Relaxed structures from a DFT study of these cases:
- an O vacancy with 2 Al in place of Hf and Zr beside it near the interface of orthorhombic Hf0.5Zr0.5O2(100) on amorphous SiO2
- an O vacancy near the interface of orthorhombic Hf0.5Zr0.5O2(100) on amorphous SiO2

They can include metastable forms and reference structures, such as a clean host or a free molecule. Learned potentials proposed many of the starting structures, and made any amorphous part.

A periodic cell (Al2Hf24O173Si37Zr24, charge +2), relaxed in r2SCAN:
260
Lattice="11.3069 0 0 0.0483 11.343 0 0 0 25.8547" pbc="T T T"
O 9.702 7.953 0.017
O 11.211 10.245 0.045
O 2.877 5.972 0.142
O 6.745 1.032 0.167
O 4.948 7.633 0.244
O 9.313 1.839 0.284
O 0.352 6.742 0.335
O 7.271 8.805 0.264
O 4.876 4.081 0.43
O 2.473 10.904 0.367
Zr 2.433 1.813 0.972
Zr 9.121 4.076 0.962
Hf 1.099 4.939 0.979
Hf 3.59 9.306 1.121
Zr 11.316 8.578 1.196
Zr 4.662 5.822 1.294
Zr 6.856 10.665 1.28
Hf 10.48 0.577 1.446
Hf 5.931 2.737 1.374
Hf 8.242 7.364 1.411
O 4.267 1.547 1.794
O 8.821 10.697 1.751
O 10.93 3.642 1.852
O 6.61 6.153 1.871
O 1.887 8.409 1.885
O 5.343 10.053 2.428
O 0.957 1.052 2.498
O 7.712 3.276 2.454
O 2.047 3.37 2.45
O 8.912 5.57 2.6
O 9.932 7.889 2.567
O 3.22 5.549 2.654
O 4.184 7.881 2.682
O 11.06 10.199 2.705
O 6.509 0.988 2.757
O 5.313 3.978 3.029
O 0.717 6.082 2.954
O 7.506 8.63 2.989
O 3.028 10.668 3.038
O 9.811 1.568 3.14
Zr 4.632 0.472 3.64
Zr 0.28 2.809 3.64
Zr 2.441 7.292 3.633
Zr 7.081 5.072 3.663
Zr 9.291 9.659 3.733
Hf 7.979 1.764 4.044
Hf 3.452 4.04 4.019
Hf 10.317 6.267 4.027
Hf 5.672 8.551 3.984
Hf 1.275 10.843 4.011
O 3.503 1.94 4.48
O 10.345 4.194 4.544
O 5.842 6.487 4.487
O 1.255 8.753 4.509
O 8.102 11.051 4.543
O 0.531 1.248 5.117
O 7.33 3.51 5.093
O 2.779 5.771 5.124
O 9.588 8.057 5.071
O 5.079 10.297 5.057
O 1.686 3.526 5.216
O 8.484 5.794 5.24
O 6.193 1.248 5.335
O 3.96 8.037 5.28
O 10.738 10.35 5.311
O 4.705 4.196 5.735
O 0.191 6.479 5.742
O 6.973 8.767 5.708
O 9.191 1.95 5.817
O 2.481 11.033 5.752
Zr 2.337 1.77 6.294
Zr 9.128 4.041 6.309
Zr 4.604 6.297 6.289
Zr 0.082 8.597 6.295
Zr 6.88 10.849 6.314
Hf 1.394 5.097 6.646
Hf 8.144 7.394 6.611
Hf 3.666 9.631 6.628
Hf 10.41 0.58 6.678
Hf 5.908 2.823 6.671
O 6.459 6.181 7.142
O 1.941 8.475 7.128
O 4.167 1.679 7.21
O 10.972 3.91 7.219
O 8.717 10.783 7.193
O 3.163 5.612 7.688
O 9.909 7.926 7.658
O 5.418 10.187 7.693
O 0.888 1.091 7.787
O 2.046 3.338 7.832
O 7.69 3.364 7.763
O 8.817 5.645 7.862
O 4.297 7.926 7.883
O 11.078 10.19 7.91
O 6.554 1.109 7.971
O 5.309 3.889 8.427
O 0.772 6.217 8.39
O 7.535 8.516 8.373
O 3.055 10.7 8.409
O 9.84 1.621 8.538
Zr 0.242 2.861 8.941
Zr 6.981 5.168 8.927
Zr 2.499 7.432 8.873
Zr 4.76 0.58 8.969
Zr 9.237 9.744 8.953
Hf 10.211 6.417 9.185
Hf 3.465 3.972 9.265
Hf 5.718 8.649 9.297
Hf 1.245 10.821 9.266
Hf 7.956 1.832 9.382
O 5.718 6.546 9.728
O 1.186 8.78 9.693
O 10.394 4.35 9.879
O 3.455 1.855 9.957
O 8.094 11.148 9.956
O 2.791 5.784 10.191
O 9.617 8.138 10.223
O 1.641 3.591 10.343
O 5.129 10.401 10.323
O 8.443 5.926 10.422
O 7.371 3.622 10.452
O 10.703 10.503 10.528
O 6.159 1.44 10.616
O 3.902 8.117 10.552
O 0.722 1.288 10.662
O 4.634 4.241 11.026
O 6.938 8.872 11.009
O 9.264 2.039 11.144
O 11.323 6.584 11.095
O 2.412 10.803 11.099
Al 2.487 1.235 11.341
Al 10.436 0.727 11.409
Zr 9.086 4.217 11.522
Hf 1.253 5.11 11.508
Zr 4.448 6.313 11.464
Zr 0.13 8.654 11.532
Zr 6.732 10.962 11.67
Hf 8.212 7.546 11.82
Hf 5.949 3.07 12.122
O 6.38 6.269 12.195
Hf 3.479 9.457 12.203
O 1.86 8.313 12.271
O 10.962 3.973 12.436
O 2.626 5.969 12.734
O 9.69 8.663 12.701
O 3.459 1.25 12.809
O 8.307 10.686 12.895
O 8.872 5.845 12.993
O 10.356 0.106 13.077
O 6.075 1.31 13.123
O 5.092 10.484 13.069
O 7.577 3.804 13.225
O 4.594 7.611 13.243
O 1.936 3.532 13.293
O 4.654 3.631 13.579
Si 6.101 7.124 13.616
O 7.266 8.208 13.583
Si 4.683 0.629 13.701
Si 9.71 10.038 13.676
Si 0.411 3.866 13.863
O 0.149 9.507 13.944
O 2.725 9.996 14.026
Si 7.924 5.147 14.16
Si 3.264 3.721 14.347
O 0.6 5.432 14.29
Si 2.091 6.174 14.305
O 11.063 2.737 14.722
O 6.572 5.951 14.665
Si 1.55 9.213 14.79
O 1.899 7.619 14.892
O 3.09 5.178 15.083
O 9.091 9.817 15.152
O 4.613 0.814 15.32
O 2.853 2.616 15.456
O 8.859 5.016 15.464
O 0.218 0.441 15.957
Si 10.985 1.933 16.124
Si 4.049 1.976 16.341
O 9.529 7.484 16.325
O 1.404 9.589 16.361
O 9.427 1.837 16.504
O 5.054 3.254 16.523
Si 9.11 9.047 16.574
Si 9.433 5.913 16.717
O 10.832 5.21 17.141
Si 0.373 10.602 17.073
O 0.506 2.789 17.217
O 7.465 3.261 17.364
O 7.679 9.129 17.374
O 10.28 9.829 17.4
O 3.611 1.512 17.835
Si 8.673 2.337 17.842
Si 5.983 3.704 17.772
O 8.547 5.749 18.031
Si 11.097 3.931 18.122
O 6.012 5.279 18.181
O 0.869 11.305 18.446
O 8.1 1.062 18.63
O 9.737 3.232 18.692
Si 7.026 8.976 18.88
O 5.506 2.822 19.037
Si 7.29 5.914 19.003
O 5.412 9.106 19.167
Si 4.2 1.914 19.319
O 0.744 4.346 19.328
O 7.286 7.47 19.379
O 1.296 6.933 19.689
O 7.761 10.07 19.814
Si 8.451 0.154 19.918
Si 0.309 10.96 19.934
O 10.075 11.326 20.035
O 4.651 0.58 20.089
O 0.495 9.378 20.066
O 3.258 2.711 20.391
O 7.466 5.091 20.38
Si 1.2 5.467 20.369
O 3.045 8.812 20.438
Si 1.522 8.272 20.578
Si 4.658 8.85 20.602
O 2.665 5.162 20.951
O 1.012 0.42 21.109
O 7.996 0.952 21.225
O 5.097 4.357 21.24
O 5.144 7.49 21.346
Si 3.573 3.938 21.437
O 0.19 5.529 21.641
Si 4.688 0.22 21.675
Si 6.61 4.65 21.677
O 5.084 9.996 21.673
O 1.049 7.959 22.106
O 7.278 3.314 22.271
O 3.276 0.456 22.378
Si 7.252 1.713 22.399
Si 1.695 0.638 22.542
O 5.744 1.14 22.483
O 6.525 5.823 22.798
Si 0.447 6.62 22.814
Si 5.466 7.048 22.869
O 3.348 3.685 23.034
O 1.383 2.103 23.172
O 4.104 6.669 23.655
O 10.402 6.736 23.69
O 6.154 8.242 23.747
O 1.25 10.904 23.67
O 8.073 1.401 23.771
O 1.612 6.197 23.843
Si 2.498 2.843 24.121
Si 2.83 6.91 24.641
O 3.339 1.753 24.975
O 2.649 8.427 25.2
Si 7.933 1.874 25.278
Si 10.203 6.406 25.272
Si 5.882 8.659 25.262
Si 1.156 11.078 25.257
O 1.866 3.563 25.496
O 10.702 4.759 25.546
O 7.442 3.373 25.672
O 5.212 10.082 25.67
O 0.615 1.2 25.808
O 8.66 5.861 25.835

A periodic cell (Al2Hf24O173Si37Zr24, charge +2), relaxed in r2SCAN:
260
Lattice="11.3069 0 0 0.0483 11.343 0 0 0 25.8547" pbc="T T T"
O 11.186 10.253 0.039
O 6.729 1.035 0.148
O 2.857 5.985 0.131
O 4.94 7.638 0.219
O 9.301 1.83 0.256
O 0.332 6.742 0.298
O 7.259 8.812 0.254
O 4.868 4.072 0.406
O 2.445 10.9 0.366
Zr 2.439 1.814 0.921
Zr 9.113 4.078 0.919
Hf 1.087 4.931 0.899
Hf 3.552 9.271 1.032
Zr 4.64 5.817 1.248
Zr 11.292 8.572 1.166
Hf 5.926 2.738 1.346
Zr 6.836 10.668 1.26
Hf 10.468 0.58 1.426
Hf 8.23 7.366 1.383
O 8.805 10.702 1.745
O 4.264 1.552 1.773
O 10.918 3.654 1.818
O 6.588 6.162 1.85
O 1.857 8.419 1.877
O 7.703 3.288 2.422
O 2.042 3.387 2.421
O 5.33 10.066 2.408
O 0.942 1.06 2.472
O 9.916 7.894 2.546
O 8.9 5.577 2.579
O 6.508 0.994 2.741
O 3.237 5.564 2.652
O 4.165 7.901 2.653
O 11.044 10.203 2.699
O 0.714 6.097 2.936
O 5.307 3.97 3.019
O 7.492 8.637 2.973
O 3.013 10.698 3.049
O 9.799 1.587 3.116
Zr 4.608 0.483 3.603
Zr 0.283 2.819 3.592
Zr 7.062 5.082 3.627
Zr 2.423 7.301 3.591
Zr 9.272 9.664 3.705
Hf 5.649 8.565 3.945
Hf 7.969 1.784 4.009
Hf 3.439 4.05 3.991
Hf 10.314 6.271 3.991
Hf 1.261 10.857 3.984
O 3.492 1.956 4.463
O 10.344 4.205 4.519
O 5.83 6.504 4.475
O 1.25 8.761 4.512
O 8.111 11.072 4.538
O 9.587 8.06 5.048
O 5.073 10.312 5.034
O 0.516 1.26 5.072
O 7.326 3.525 5.066
O 2.766 5.785 5.118
O 1.677 3.539 5.204
O 8.476 5.8 5.218
O 6.191 1.267 5.321
O 3.949 8.06 5.275
O 10.723 10.353 5.321
O 4.699 4.224 5.716
O 0.179 6.484 5.736
O 6.976 8.787 5.676
O 2.468 11.051 5.742
O 9.184 1.974 5.804
Zr 2.313 1.784 6.264
Zr 9.162 4.054 6.278
Zr 4.58 6.317 6.259
Zr 0.087 8.596 6.264
Zr 6.866 10.858 6.264
Hf 10.389 0.596 6.649
Hf 5.901 2.859 6.617
Hf 1.385 5.098 6.639
Hf 8.136 7.393 6.555
Hf 3.654 9.659 6.603
O 6.436 6.219 7.129
O 4.175 1.704 7.165
O 10.982 3.932 7.209
O 1.925 8.53 7.152
O 8.687 10.805 7.208
O 9.891 7.941 7.64
O 0.843 1.098 7.691
O 7.677 3.405 7.729
O 3.154 5.635 7.695
O 5.407 10.208 7.655
O 2.066 3.331 7.848
O 8.804 5.667 7.841
O 4.273 7.961 7.897
O 11.048 10.202 7.943
O 6.57 1.128 7.962
O 7.522 8.545 8.334
O 5.308 3.914 8.411
O 0.772 6.254 8.38
O 3.058 10.785 8.406
O 9.814 1.66 8.541
Zr 4.747 0.645 8.897
Zr 6.961 5.208 8.893
Zr 2.479 7.466 8.876
Zr 9.237 9.691 8.868
Zr 0.281 2.811 8.976
Hf 10.216 6.394 9.166
Hf 7.928 1.95 9.297
Hf 3.467 4.025 9.271
Hf 5.707 8.678 9.26
Hf 1.244 10.865 9.269
O 5.734 6.61 9.737
O 1.187 8.797 9.746
O 10.373 4.329 9.867
O 3.593 1.943 9.993
O 8.277 11.246 10.068
O 2.808 5.848 10.216
O 9.607 8.137 10.207
O 5.21 10.467 10.246
O 0.975 1.288 10.34
O 1.65 3.671 10.355
O 7.354 3.665 10.418
O 8.438 5.92 10.395
O 6.216 1.438 10.6
O 3.901 8.183 10.619
O 10.725 10.533 10.639
O 7.016 8.973 10.939
O 4.667 4.309 11.036
O 11.319 6.585 11.069
O 2.477 10.776 11.13
O 9.201 2.086 11.192
Al 9.531 0.375 11.262
Al 2.553 1.216 11.276
Zr 9.109 4.22 11.515
Hf 1.278 5.164 11.544
Zr 4.449 6.367 11.484
Zr 0.082 8.675 11.518
Zr 6.62 10.964 11.625
Hf 8.161 7.511 11.742
Hf 5.958 3.068 12.081
O 6.381 6.354 12.197
Hf 3.364 9.42 12.337
O 1.717 8.352 12.441
O 10.978 4.064 12.477
O 8.747 10.966 12.687
O 3.468 1.253 12.799
O 2.646 6.026 12.791
O 9.642 8.49 12.757
O 8.852 5.85 12.971
O 5.069 10.48 13.028
O 6.103 1.266 13.092
O 7.534 3.832 13.208
O 1.968 3.556 13.29
O 4.585 7.649 13.287
O 7.227 8.348 13.48
O 4.688 3.569 13.566
Si 6.12 7.224 13.62
O 11.111 10.235 13.58
Si 4.688 0.632 13.686
Si 9.441 9.833 13.664
Si 0.45 3.881 13.884
Si 7.905 5.171 14.142
O 2.772 9.981 14.211
Si 3.302 3.677 14.336
O 0.673 5.426 14.393
Si 2.174 6.154 14.395
O 0.174 9.172 14.542
O 11.126 2.677 14.671
O 6.604 6.047 14.656
O 3.188 5.12 15.096
O 2.111 7.554 15.136
Si 1.775 9.146 15.12
O 8.857 9.759 15.135
O 4.65 0.779 15.306
O 2.889 2.568 15.44
O 8.833 4.983 15.448
O 0.324 0.394 15.936
Si 11.076 1.891 16.09
Si 4.077 1.93 16.339
O 9.479 7.44 16.314
O 9.514 1.779 16.464
O 5.104 3.184 16.532
Si 9.062 8.998 16.572
Si 9.42 5.863 16.709
O 1.591 9.611 16.664
O 10.832 5.175 17.11
Si 0.384 10.605 17.116
O 0.576 2.794 17.158
O 10.284 9.794 17.284
O 7.517 3.128 17.384
O 7.663 9.095 17.406
O 3.619 1.463 17.826
Si 8.763 2.234 17.823
Si 6.042 3.596 17.791
O 8.571 5.681 18.044
Si 11.139 3.9 18.088
O 6.061 5.169 18.199
O 0.582 0.104 18.476
O 8.28 0.913 18.594
O 9.807 3.156 18.663
Si 6.996 8.914 18.902
O 5.554 2.703 19.042
Si 7.316 5.842 19.023
O 5.384 9.03 19.167
Si 4.21 1.848 19.319
O 0.768 4.324 19.302
O 7.282 7.404 19.369
O 1.313 6.896 19.663
O 7.69 10.019 19.848
O 0.6 9.378 19.902
Si 8.438 0.069 19.96
Si 0.257 10.938 19.975
O 4.613 0.501 20.087
O 10.014 11.106 20.277
O 3.283 2.68 20.373
O 7.506 5.051 20.414
Si 1.211 5.438 20.359
Si 1.523 8.246 20.537
O 3.057 8.748 20.481
Si 4.663 8.791 20.622
O 2.671 5.126 20.944
O 1 0.4 21.11
O 7.912 0.982 21.157
O 5.113 4.345 21.194
Si 3.595 3.911 21.42
O 5.171 7.436 21.35
O 0.194 5.516 21.623
Si 4.668 0.16 21.679
Si 6.611 4.623 21.694
O 5.1 9.945 21.68
O 0.946 7.984 22.037
O 7.244 3.284 22.31
O 3.255 0.38 22.374
Si 7.212 1.683 22.395
Si 1.685 0.622 22.542
O 5.708 1.102 22.482
O 6.517 5.782 22.824
Si 0.416 6.634 22.783
Si 5.466 7.014 22.884
O 3.392 3.653 23.015
O 1.399 2.106 23.131
O 8.056 1.347 23.748
O 4.1 6.658 23.662
O 10.372 6.733 23.659
O 6.17 8.217 23.737
O 1.209 10.902 23.665
O 1.6 6.253 23.804
Si 2.518 2.824 24.098
Si 2.816 6.934 24.637
O 3.318 1.712 24.948
Si 7.923 1.86 25.248
Si 10.181 6.411 25.247
O 2.654 8.46 25.158
Si 5.881 8.663 25.24
Si 1.136 11.081 25.25
O 1.873 3.56 25.455
O 10.68 4.758 25.498
O 7.439 3.365 25.627
O 5.209 10.086 25.635
O 0.596 1.206 25.79
O 8.637 5.865 25.813
O 9.678 7.958 25.844

A periodic cell (Al2Hf24O173Si37Zr24, charge +2), relaxed in r2SCAN:
260
Lattice="11.3069 0 0 0.0483 11.343 0 0 0 25.8547" pbc="T T T"
O 11.19 10.249 0.038
O 6.729 1.03 0.136
O 2.859 5.985 0.13
O 4.937 7.633 0.211
O 9.299 1.824 0.259
O 0.33 6.737 0.307
O 7.255 8.806 0.256
O 4.864 4.068 0.413
O 2.449 10.899 0.381
Zr 2.439 1.813 0.926
Zr 9.111 4.074 0.92
Hf 1.089 4.928 0.905
Hf 3.55 9.263 1.034
Zr 4.636 5.817 1.248
Zr 11.291 8.569 1.168
Hf 5.926 2.733 1.345
Zr 6.834 10.668 1.257
Hf 10.467 0.572 1.428
Hf 8.229 7.361 1.386
O 8.803 10.693 1.742
O 4.262 1.549 1.783
O 10.913 3.649 1.827
O 6.586 6.153 1.852
O 1.857 8.409 1.882
O 7.702 3.28 2.425
O 2.037 3.382 2.424
O 5.333 10.064 2.415
O 0.937 1.058 2.49
O 9.916 7.886 2.55
O 8.896 5.569 2.584
O 4.168 7.89 2.647
O 6.51 0.991 2.728
O 3.234 5.557 2.654
O 11.043 10.196 2.693
O 5.304 3.956 3.027
O 0.709 6.084 2.95
O 7.492 8.62 2.978
O 9.795 1.574 3.126
O 3.013 10.685 3.065
Zr 4.612 0.48 3.607
Zr 0.272 2.817 3.595
Zr 7.061 5.071 3.626
Zr 2.423 7.297 3.595
Zr 9.27 9.655 3.705
Hf 5.648 8.557 3.944
Hf 7.963 1.766 4.008
Hf 3.433 4.042 3.991
Hf 10.306 6.261 4.001
Hf 1.257 10.849 3.988
O 3.468 1.943 4.47
O 10.327 4.186 4.535
O 5.834 6.489 4.482
O 1.24 8.754 4.509
O 8.082 11.054 4.522
O 5.061 10.298 5.035
O 0.502 1.259 5.109
O 7.321 3.507 5.069
O 2.761 5.777 5.121
O 9.577 8.053 5.055
O 1.66 3.538 5.202
O 8.467 5.786 5.23
O 6.159 1.256 5.293
O 3.949 8.039 5.258
O 10.714 10.356 5.299
O 4.685 4.21 5.72
O 0.16 6.468 5.744
O 6.957 8.764 5.69
O 9.168 1.946 5.83
O 2.441 11.04 5.761
Zr 2.293 1.785 6.263
Zr 9.122 4.036 6.283
Zr 4.593 6.3 6.256
Zr 0.074 8.591 6.268
Zr 6.852 10.849 6.263
Hf 5.895 2.841 6.613
Hf 1.386 5.104 6.634
Hf 8.12 7.379 6.577
Hf 3.639 9.629 6.59
Hf 10.403 0.573 6.65
O 1.937 8.446 7.11
O 4.133 1.71 7.169
O 10.952 3.915 7.237
O 6.439 6.153 7.153
O 8.705 10.8 7.163
O 9.883 7.921 7.645
O 7.659 3.365 7.736
O 3.162 5.612 7.69
O 5.386 10.192 7.653
O 0.845 1.113 7.796
O 2.034 3.349 7.832
O 6.512 1.112 7.879
O 8.789 5.628 7.868
O 4.293 7.933 7.878
O 11.078 10.187 7.881
O 7.508 8.492 8.339
O 5.306 3.863 8.434
O 0.763 6.214 8.392
O 3.023 10.718 8.384
O 9.812 1.648 8.634
Zr 4.684 0.618 8.872
Zr 6.967 5.152 8.93
Zr 2.508 7.426 8.855
Zr 9.213 9.724 8.885
Zr 0.226 2.882 8.96
Hf 10.188 6.392 9.162
Hf 7.885 1.782 9.259
Hf 3.454 3.979 9.256
Hf 5.716 8.652 9.262
Hf 1.222 10.85 9.256
O 5.717 6.571 9.726
O 1.204 8.791 9.653
O 7.903 11.046 9.77
O 3.391 1.852 9.934
O 10.358 4.339 9.915
O 2.829 5.794 10.201
O 9.582 8.131 10.209
O 5.115 10.436 10.24
O 1.625 3.626 10.355
O 6.039 1.469 10.485
O 7.531 3.524 10.483
O 8.401 5.964 10.452
O 10.669 10.493 10.467
O 3.872 8.14 10.601
O 0.712 1.256 10.707
O 4.714 4.267 11.009
O 11.318 6.577 11.037
O 6.956 8.946 10.99
O 2.405 10.766 11.122
O 8.743 1.184 11.242
Al 2.488 1.196 11.346
Zr 0.077 8.644 11.383
Hf 1.298 5.16 11.52
Zr 4.478 6.355 11.468
Zr 6.594 10.998 11.464
Al 10.495 0.603 11.569
Zr 9.118 4.37 11.617
O 9.616 2.244 11.877
Hf 8.211 7.629 11.867
Hf 6.004 3.06 12.065
O 6.399 6.396 12.207
O 1.663 8.369 12.401
Hf 3.346 9.406 12.355
O 11.007 4.207 12.547
O 9.752 8.743 12.748
O 3.487 1.237 12.796
O 2.637 6.039 12.778
O 6.152 1.237 13.016
O 5.074 10.472 12.982
O 8.862 5.961 13.062
O 10.509 11.146 13.125
O 7.543 3.922 13.213
O 1.997 3.573 13.276
O 4.574 7.672 13.262
O 4.729 3.528 13.539
Si 6.103 7.253 13.63
O 7.243 8.353 13.553
Si 4.734 0.613 13.65
Si 0.501 3.919 13.929
Si 10.173 9.81 13.966
Si 7.88 5.234 14.196
O 2.746 9.949 14.196
Si 3.348 3.672 14.311
Si 2.237 6.158 14.413
O 0.755 5.415 14.524
O 0.201 9.17 14.592
O 11.176 2.681 14.658
O 6.552 6.073 14.681
O 3.296 5.126 15.049
O 2.204 7.556 15.143
Si 1.736 9.119 15.13
O 9.042 9.817 15.12
O 4.712 0.798 15.267
O 2.926 2.571 15.419
O 8.805 5.027 15.494
O 0.326 0.391 15.953
Si 11.088 1.895 16.076
Si 4.122 1.935 16.312
O 9.522 1.809 16.44
O 9.48 7.472 16.353
O 5.137 3.197 16.512
Si 9.106 9.053 16.575
Si 9.432 5.898 16.745
O 1.637 9.628 16.675
O 0.587 2.801 17.146
O 10.84 5.187 17.116
Si 0.432 10.609 17.144
O 10.332 9.8 17.346
O 7.537 3.158 17.38
O 7.684 9.171 17.38
O 3.661 1.467 17.799
Si 8.777 2.251 17.806
Si 6.061 3.623 17.778
Si 11.151 3.905 18.081
O 8.607 5.69 18.091
O 6.081 5.197 18.183
O 0.648 0.112 18.499
O 8.281 0.93 18.568
O 9.825 3.154 18.66
Si 7.006 8.96 18.87
O 5.563 2.736 19.031
Si 7.322 5.876 19.024
O 5.392 9.064 19.148
Si 4.227 1.867 19.299
O 0.78 4.327 19.297
O 7.289 7.446 19.326
O 1.312 6.904 19.666
O 7.695 10.05 19.84
Si 8.448 0.098 19.941
O 0.59 9.384 19.937
Si 0.271 10.95 19.984
O 4.634 0.526 20.076
O 10.026 11.144 20.252
O 3.288 2.693 20.35
O 7.491 5.103 20.427
Si 1.21 5.443 20.356
Si 1.53 8.25 20.542
O 3.063 8.756 20.464
Si 4.671 8.811 20.601
O 2.666 5.132 20.952
O 0.998 0.407 21.132
O 7.928 1.019 21.137
O 5.109 4.354 21.195
O 5.182 7.456 21.334
Si 3.593 3.913 21.413
O 0.19 5.517 21.62
Si 4.68 0.18 21.666
Si 6.603 4.645 21.698
O 5.097 9.962 21.667
O 0.974 7.974 22.05
O 7.249 3.308 22.307
O 3.269 0.411 22.366
Si 7.225 1.706 22.382
O 5.726 1.113 22.473
Si 1.697 0.628 22.552
O 6.497 5.796 22.836
Si 0.419 6.628 22.785
Si 5.456 7.035 22.873
O 3.393 3.647 23.01
O 1.398 2.106 23.15
O 4.082 6.686 23.643
O 8.066 1.365 23.738
O 10.375 6.731 23.663
O 6.161 8.235 23.731
O 1.239 10.899 23.675
O 1.593 6.237 23.817
Si 2.524 2.826 24.103
Si 2.808 6.935 24.635
O 3.324 1.716 24.958
Si 7.924 1.859 25.243
Si 10.182 6.407 25.249
O 2.64 8.459 25.167
Si 5.879 8.662 25.239
Si 1.144 11.077 25.258
O 1.877 3.56 25.462
O 10.68 4.752 25.504
O 7.438 3.363 25.631
O 5.206 10.084 25.643
O 0.6 1.201 25.801
O 8.638 5.86 25.816
O 9.678 7.954 25.848
